Relaxed structures from a DFT study of antisite disorder in CuAl (C2/m); long-range order parameter 0.50, where 1 is ordered and 0 random

They can include metastable forms, forms that only their symmetry keeps from distorting, and reference structures, such as a clean host or a free molecule. Many lattices were held, and may come from another functional. Learned potentials proposed many of the starting structures, and made any amorphous part.

A periodic cell (100 Al and 100 Cu atoms), relaxed in PBEsol with the lattice free:
200
Lattice="-1.8702 6.2333 11.2291 3.9215 12.3693 -5.5668 -14.118 2.0689 -5.6008" pbc="T T T"
Cu -7.969 14.251 -9.894
Al -10.04 14.456 -8.642
Al -10.147 10.221 -8.531
Al -8.237 12.349 -8.228
Cu -10.308 8.218 -6.894
Cu -4.235 10.292 -6.935
Cu -10.274 12.429 -6.887
Cu -11.969 10.361 -6.802
Cu -5.938 12.323 -6.817
Cu -4.189 14.278 -6.841
Cu -11.873 6.202 -6.651
Al -6.752 14.544 -5.977
Cu -0.589 12.266 -5.776
Cu -2.036 10.185 -5.687
Al -1.986 14.239 -5.655
Al -9.679 10.172 -5.579
Al -8.142 12.264 -5.591
Cu 3.837 12.375 -5.554
Al -9.486 14.534 -5.645
Al -9.507 6.222 -5.47
Cu -8.11 8.245 -5.542
Al -6.479 10.157 -5.484
Al -12.64 3.96 -5.445
Al -12.612 8.355 -5.396
Al -3.64 8.421 -5.362
Al -3.461 12.057 -5.368
Al -10.509 12.433 -4.36
Cu -10.336 4.201 -4.291
Al -4.193 6.046 -4.272
Al 1.608 12.43 -4.269
Al -5.948 12.476 -4.252
Al -4.239 14.473 -4.284
Al -10.445 16.644 -4.318
Cu -5.924 8.094 -4.189
Cu -10.369 8.257 -4.175
Cu 0.061 10.427 -4.2
Cu -12.015 14.527 -4.199
Cu -12.048 10.41 -4.148
Al -11.966 6.033 -3.934
Al -2.184 10.214 -3.117
Al -9.763 2.236 -3.01
Al -8.054 8.083 -3.003
Al -8.089 16.402 -2.955
Al -6.227 2.327 -2.854
Cu -8.017 4.266 -2.945
Al -1.826 6.139 -2.889
Al -8.148 12.658 -2.93
Cu -9.892 6.259 -2.807
Al 1.959 10.225 -2.763
Cu -4.143 4.082 -2.738
Al -5.873 10.238 -2.723
Al -10.234 10.337 -2.65
Al -1.961 14.449 -2.693
Cu -10.355 18.572 -2.687
Al -6.164 5.922 -2.558
Al 1.75 6.157 -2.567
Al -4.176 8.23 -2.563
Cu 1.762 14.421 -2.634
Al -10.256 14.506 -2.597
Cu -11.996 3.666 -2.541
Al -0.122 8.36 -2.506
Al -0.299 12.265 -2.487
Al -4.1 12.371 -2.52
Al -12.101 8.288 -2.382
Al -12.252 12.412 -2.415
Al -6.063 14.572 -2.289
Al -14.135 4.377 -1.563
Cu -3.791 2.008 -1.406
Cu -9.846 4.253 -1.374
Al -8.054 10.433 -1.377
Al -8.337 18.643 -1.416
Cu -2.156 4.181 -1.313
Cu -3.815 6.176 -1.342
Cu -8.164 6.279 -1.169
Cu -2.2 8.285 -1.228
Cu -9.738 8.377 -1.228
Cu -3.798 10.306 -1.228
Al 2.145 12.4 -1.194
Cu -8.285 14.48 -1.232
Cu -9.861 16.563 -1.172
Cu -2.219 16.562 -1.208
Cu -2.247 12.355 -1.101
Cu -3.843 14.465 -1.116
Al -9.857 12.42 -0.95
Al -7.376 4.115 -0.41
Al -1.542 2.08 -0.108
Al -4.391 4.083 -0.119
Al 0.002 4.142 -0.137
Cu -10.6 6.316 -0.12
Al -10.824 18.622 -0.07
Cu -12.119 4.235 0.007
Al -7.37 8.274 0.034
Cu -4.598 8.268 0.044
Al -13.387 10.328 -0.048
Cu -6.042 10.366 0.036
Cu -1.5 14.48 -0.037
Al -7.315 16.423 0.008
Cu -4.654 16.543 -0.041
Al -1.587 6.249 0.124
Al -13.32 6.421 0.115
Cu -0.077 8.165 0.063
Cu -11.986 8.373 0.07
Al 1.039 10.269 0.101
Cu -10.652 10.395 0.136
Cu -4.574 12.41 0.132
Cu -0.07 12.404 0.093
Cu -7.484 12.454 0.121
Al 1.16 14.488 0.056
Al -5.93 6.192 0.231
Cu -1.514 10.322 0.185
Cu -12.126 12.482 0.169
Cu -6.011 14.412 0.195
Cu -12.106 16.575 0.153
Al -10.71 14.588 0.308
Al -9.851 4.253 1.098
Cu -3.87 10.323 1.225
Cu -3.923 2.022 1.321
Cu -2.207 4.082 1.313
Cu -8.154 6.191 1.338
Cu -3.822 6.178 1.267
Cu -2.293 8.288 1.338
Cu -9.799 8.386 1.324
Al -8.228 10.423 1.274
Cu -8.303 14.503 1.332
Cu -2.25 16.6 1.327
Al -8.203 18.595 1.264
Cu -14.252 8.358 1.391
Cu -2.272 12.417 1.386
Cu -3.773 14.533 1.413
Cu -9.888 16.632 1.422
Cu -9.932 12.459 1.504
Cu -1.433 14.518 2.377
Al -0.153 4.6 2.578
Al -0.082 8.254 2.611
Al -11.991 8.53 2.563
Al -0.058 12.385 2.641
Al -10.137 6.365 2.699
Al -12.033 12.44 2.748
Al -5.863 14.37 2.669
Al -4.165 4.211 2.835
Cu -5.807 6.302 2.807
Al -5.702 10.279 2.842
Al -7.87 12.505 2.799
Al 0.039 16.541 2.758
Al -5.911 18.59 2.755
Al -7.927 4.204 2.864
Al -7.944 8.253 2.883
Al -2.213 10.344 2.883
Cu -4.151 12.235 2.921
Al -7.983 16.477 2.875
Al -4.067 16.654 2.944
Al -2.267 6.355 3.007
Cu -4.064 8.258 2.991
Al -14.197 10.437 3.025
Al -10.101 10.436 3.061
Al -10.012 14.454 3.156
Al 1.886 14.517 3.227
Al -3.322 14.301 3.932
Cu -7.797 6.215 4.201
Cu -7.819 10.411 4.229
Cu -1.849 4.17 4.318
Cu -13.849 8.284 4.251
Cu -1.811 16.403 4.314
Cu -0.195 6.278 4.368
Cu -6.107 8.333 4.371
Cu -1.748 8.381 4.411
Cu -12.162 10.406 4.366
Cu -0.207 10.376 4.35
Cu -6.13 12.439 4.415
Cu -1.808 12.385 4.381
Cu -0.251 14.437 4.428
Cu -7.71 14.471 4.392
Cu -0.098 18.569 4.373
Al -9.918 6.437 5.419
Cu -8.296 8.322 5.514
Al -4.081 4.29 5.604
Cu -5.387 6.311 5.564
Cu -11.632 8.28 5.556
Cu -3.964 8.285 5.596
Cu -5.395 10.342 5.611
Al -8.595 12.42 5.573
Al 0.605 12.485 5.567
Al 0.492 16.464 5.621
Al -2.483 6.338 5.744
Al -2.804 10.395 5.721
Cu -3.988 12.554 5.676
Al -9.985 10.067 5.802
Cu -2.511 14.51 6.172
Al -7.656 6.256 6.67
Cu -7.751 10.416 6.789
Cu -1.895 4.156 6.876
Cu -1.756 8.33 6.949
Al -0.239 10.352 6.869
Cu -1.717 12.371 6.912
Cu -6.117 8.312 6.955
Cu -0.142 14.43 7.033
Al -3.882 8.602 8.126
Al -5.771 6.232 8.374
Cu -1.959 10.369 8.55
Al -1.978 6.185 8.614

A periodic cell (100 Al and 100 Cu atoms), relaxed in PBEsol with the lattice free:
200
Lattice="8.0805 8.29 5.5944 7.8892 -0.0053 -11.2136 -8.0613 12.4 -5.5711" pbc="T T T"
Al -0.143 12.469 -14.123
Al 1.708 10.298 -13.989
Al 1.513 14.662 -13.955
Al 4.335 10.248 -12.919
Al 4.078 6.16 -12.563
Cu 5.757 8.231 -12.559
Cu 3.968 14.43 -12.61
Cu 5.716 16.528 -12.565
Al 5.819 4.112 -12.486
Cu 5.685 12.363 -12.451
Cu -1.844 12.241 -12.361
Al -0.235 10.03 -12.295
Cu -0.3 14.36 -12.343
Cu 1.957 10.27 -11.289
Al 3.446 12.291 -11.295
Al 3.471 8.302 -11.154
Al 0.55 12.286 -11.162
Al 6.383 14.433 -11.199
Al 1.911 14.451 -11.169
Al 3.437 16.516 -11.249
Al 6.625 18.479 -11.23
Al 6.536 1.966 -11.108
Al 6.508 6.361 -11.146
Al 7.927 4.157 -10.895
Cu 6.372 10.359 -10.866
Al 0.777 8.16 -10.61
Cu 5.705 4.151 -9.871
Cu 4.063 6.207 -9.873
Cu 4.038 10.337 -9.895
Cu 3.972 14.463 -9.898
Cu 5.615 16.554 -9.913
Cu 5.688 8.273 -9.809
Al -2.072 12.349 -9.849
Cu 5.617 12.457 -9.84
Al -0.29 14.384 -9.73
Al -0.256 10.292 -9.602
Al 7.904 16.449 -8.763
Al 7.968 8.473 -8.662
Al 7.928 12.363 -8.71
Al 1.936 6.204 -8.572
Cu 6.047 2.035 -8.469
Cu 2.013 10.234 -8.488
Al 0.274 16.616 -8.537
Cu 7.978 4.255 -8.427
Al 6.036 6.195 -8.446
Al 9.682 6.187 -8.425
Cu -4.012 12.37 -8.399
Al 5.795 14.468 -8.371
Al 6.053 18.583 -8.396
Al 5.876 10.381 -8.326
Cu -0.17 12.329 -8.345
Al 2.12 14.421 -8.272
Al -2.431 14.479 -8.277
Al 9.813 14.479 -8.315
Al 3.82 8.315 -8.171
Al 9.98 10.406 -8.17
Al 3.798 12.213 -8.156
Al 3.872 4.273 -8.142
Al -0.383 8.127 -8.044
Al 3.889 16.571 -8.044
Al -2.274 10.451 -7.892
Al 12.085 6.305 -7.115
Cu 6.14 8.319 -6.983
Cu 0.005 14.43 -7.004
Cu 1.734 4.179 -6.918
Cu 6.106 4.166 -6.91
Cu 0.15 6.106 -6.859
Cu 1.755 8.205 -6.889
Cu 12.283 10.43 -6.923
Cu 7.835 10.535 -6.907
Cu -5.863 12.382 -6.891
Cu 1.753 12.376 -6.918
Cu 6.139 12.482 -6.916
Cu 6.154 16.474 -6.86
Cu 7.81 6.363 -6.848
Cu 13.814 8.185 -6.848
Cu -4.35 10.204 -6.779
Cu 1.798 16.551 -6.781
Al 0.221 10.353 -6.722
Al 7.757 14.503 -6.701
Al 5.269 2.06 -5.976
Al 8.446 4.164 -5.886
Al 11.352 8.443 -5.871
Al 2.829 10.271 -5.82
Al -0.618 16.516 -5.802
Al 5.375 6.302 -5.706
Cu 5.432 10.373 -5.693
Al -3.529 12.191 -5.69
Cu 11.461 12.455 -5.686
Cu 10.021 14.469 -5.666
Al 5.097 18.516 -5.694
Cu 3.94 0.034 -5.565
Al 2.495 2.179 -5.633
Cu 3.972 4.193 -5.591
Cu -3.534 8.23 -5.642
Cu 3.989 8.224 -5.607
Al 8.363 8.479 -5.643
Cu 10.01 10.384 -5.588
Cu -0.799 12.271 -5.608
Al -2.064 14.351 -5.612
Cu 2.428 14.469 -5.561
Cu 2.519 18.615 -5.603
Al 2.491 6.21 -5.5
Al 9.894 6.29 -5.538
Cu -0.519 8.216 -5.532
Cu 3.904 12.404 -5.522
Al 5.165 14.473 -5.512
Cu 3.888 16.495 -5.439
Al 8.71 12.394 -5.309
Al -2.07 10.056 -4.917
Al 1.558 12.373 -4.511
Al 0.246 18.614 -4.512
Cu 0.21 6.164 -4.366
Cu 1.825 8.342 -4.383
Cu 6.104 8.338 -4.371
Cu 6.166 12.465 -4.402
Cu 0.058 14.507 -4.373
Al 6.129 4.166 -4.337
Al 12.125 6.333 -4.314
Cu 13.771 8.226 -4.286
Cu -4.361 10.265 -4.263
Cu 7.685 10.427 -4.288
Al 12.176 10.483 -4.319
Al -4.384 14.341 -4.332
Cu 6.145 16.618 -4.283
Cu 1.797 4.133 -4.238
Cu 7.756 6.25 -4.241
Cu 0.167 10.301 -4.215
Cu -5.957 12.381 -4.242
Cu 1.705 16.583 -4.239
Cu 7.755 14.427 -4.147
Al -1.846 6.208 -3.144
Al 3.966 4.392 -3.029
Cu 4.006 8.375 -2.992
Al 9.932 10.518 -2.995
Al 2.086 14.444 -2.96
Cu -0.204 4.093 -2.854
Cu -3.957 8.108 -2.924
Al 7.976 8.404 -2.853
Al 2.106 10.3 -2.865
Al 4.227 12.235 -2.92
Cu -3.962 12.379 -2.882
Al -1.945 14.213 -2.895
Al 4.061 16.578 -2.885
Cu 2.024 6.334 -2.836
Al -4.007 16.487 -2.843
Al 1.819 2.052 -2.7
Al 10.147 6.336 -2.68
Al 0.065 8.06 -2.704
Al 5.792 6.545 -2.632
Cu 0.06 12.701 -2.579
Al 5.853 14.446 -2.602
Al -0.078 16.308 -2.582
Al 12.029 8.485 -2.461
Cu 5.962 10.122 -2.535
Al 1.763 18.549 -2.493
Al 7.53 12.29 -2.44
Al -0.781 10.47 -1.945
Al 1.973 4.273 -1.42
Cu 8.089 6.271 -1.436
Cu 3.829 14.463 -1.369
Cu 3.778 6.201 -1.25
Cu 9.842 8.348 -1.26
Cu 2.233 8.362 -1.296
Cu 3.835 10.419 -1.309
Cu 2.264 12.407 -1.335
Cu 2.175 16.443 -1.296
Cu 3.748 2.134 -1.246
Cu 8.27 10.346 -1.237
Al 4.593 8.338 -0.345
Al 1.322 14.39 -0.182
Cu 1.424 2.108 -0.071
Al 4.585 4.228 -0.059
Cu -0.011 8.435 -0.077
Al 7.312 8.39 -0.15
Cu -0.048 12.348 -0.059
Cu 4.581 12.437 -0.097
Cu 6.057 14.489 -0.07
Al 0.153 20.616 -0.076
Cu 6.03 6.236 -0.034
Al 1.466 6.442 -0.046
Al 1.464 10.396 0.027
Cu 6 10.431 0.019
Cu -0.025 16.421 -0.047
Cu 7.502 12.405 0.107
Cu 1.432 18.526 0.051
Cu 3.737 10.357 1.129
Al 3.838 14.499 1.082
Cu 2.23 4.203 1.235
Cu 8.243 10.295 1.223
Cu 2.163 12.48 1.291
Cu 2.151 16.462 1.261
Cu 3.871 6.299 1.36
Al 10.012 8.223 1.352
Cu 2.222 8.345 1.382
Al 6.197 6.073 2.519
Al 4.462 8.516 2.489
Al 4.289 12.272 2.47
Cu 6.157 10.464 2.579
Al 7.766 8.439 2.796
